Relaxed structures: KNbO3/AgNbO3 on BaHf0.25Ti0.75O3(001)

Each layer is strained to the substrate's lattice, and an alloy is one ordered cell. In a superlattice, the layers' middles were held while the interfaces relaxed.

Bulk AgNbO3, strained in its (001) plane, started from a⁻a⁻c⁻ tilts (AgNbO3), relaxed in r2SCAN:
{"group": "Imma", "cell": {"a": 5.713, "b": 7.744, "c": 5.713}, "sites": [["Ag", "4e", 0, 0.25, 0.9948], ["Nb", "4b", 0, 0, 0.5], ["O", "4e", 0, 0.25, 0.4346], ["O", "8g", 0.25, 0.032, 0.75]]}

A superlattice of the two layers (11 Ag, 13 K, 24 Nb and 72 O atoms), relaxed in r2SCAN:
120
Lattice="5.713 0 0 0 5.713 0 0 0 47.1643" pbc="T T T"
Nb 3.025 2.857 0.01
O 4.269 1.441 0.105
O 4.269 4.272 0.105
Ag 3.035 0 1.928
Ag 0.112 2.857 1.929
O 2.527 2.857 1.928
O 0.233 0 1.957
O 4.294 1.438 3.631
O 4.293 4.275 3.631
Nb 3.097 2.857 3.831
Nb 0.238 0 3.918
O 1.441 1.42 4.117
O 1.441 4.292 4.117
O 5.327 0 5.807
Ag 0.078 2.856 5.826
O 3.214 2.856 5.811
Ag 2.9 0 5.866
O 1.428 1.428 7.495
O 1.428 4.284 7.495
Nb 0 0 7.743
Nb 2.857 2.857 7.743
O 4.285 1.429 7.991
O 4.285 4.285 7.991
O 0.375 0 9.679
Ag 2.886 0 9.679
O 2.481 2.857 9.679
Ag 5.684 2.857 9.679
O 4.285 1.429 11.366
O 4.285 4.285 11.366
Nb 0 0 11.615
Nb 2.857 2.857 11.615
O 1.428 1.428 11.863
O 1.428 4.284 11.863
Ag 2.827 0 13.55
O 5.338 0 13.55
Ag 0.029 2.856 13.55
O 3.232 2.856 13.55
O 1.433 1.425 15.229
O 1.432 4.288 15.229
Nb 0.23 0 15.442
Nb 3.095 2.857 15.532
O 4.295 1.431 15.749
O 4.295 4.283 15.749
O 0.344 0 17.422
Ag 2.853 0 17.388
O 2.506 2.857 17.409
Ag 5.694 2.857 17.467
O 4.24 1.404 19.182
O 4.239 4.31 19.182
Nb 5.492 0 19.32
Nb 2.593 2.857 19.39
O 1.376 1.454 19.536
O 1.376 4.259 19.536
K 2.746 0 21.327
O 5.579 0 21.301
O 3.074 2.856 21.326
Ag 5.538 2.856 21.323
O 1.427 1.449 23.233
O 1.427 4.264 23.233
Nb 5.513 0 23.285
O 4.283 1.406 23.347
Nb 2.668 2.857 23.286
O 4.283 4.307 23.347
O 0.051 0 25.28
K 2.754 0 25.277
O 2.84 2.856 25.262
K 5.614 2.857 25.272
Nb 5.541 0 27.255
O 1.45 1.445 27.274
O 4.304 1.413 27.252
Nb 2.682 2.857 27.267
O 1.45 4.268 27.274
O 4.304 4.3 27.252
O 0.008 0 29.253
K 2.812 0 29.269
O 2.874 2.857 29.252
K 5.666 2.856 29.268
Nb 0 0 31.244
O 1.428 1.428 31.243
O 4.285 1.428 31.244
Nb 2.857 2.857 31.244
O 1.428 4.285 31.243
O 4.285 4.285 31.244
O 0 0 33.234
K 2.857 0 33.234
K 0 2.857 33.234
O 2.856 2.856 33.234
Nb 0 0 35.224
O 1.428 1.428 35.224
O 4.285 1.428 35.224
Nb 2.857 2.857 35.224
O 1.428 4.285 35.224
O 4.285 4.285 35.224
O 0 0 37.214
K 2.856 0 37.214
K 0 2.856 37.214
O 2.857 2.857 37.214
Nb 0.159 0 39.211
O 1.394 1.414 39.204
O 4.251 1.443 39.211
Nb 3.013 2.857 39.21
O 1.394 4.299 39.204
O 4.251 4.27 39.211
K 2.94 0 41.196
O 5.696 0 41.199
K 0.086 2.857 41.198
O 2.814 2.856 41.197
Nb 0.17 0 43.192
O 1.41 1.411 43.208
O 4.264 1.447 43.162
Nb 3.032 2.857 43.182
O 1.41 4.302 43.208
O 4.264 4.266 43.162
K 2.961 0 45.176
O 5.625 0 45.162
K 0.087 2.856 45.166
O 2.907 2.857 45.187
O 1.421 1.413 47.038
O 1.421 4.3 47.038
Nb 0.214 0 47.149
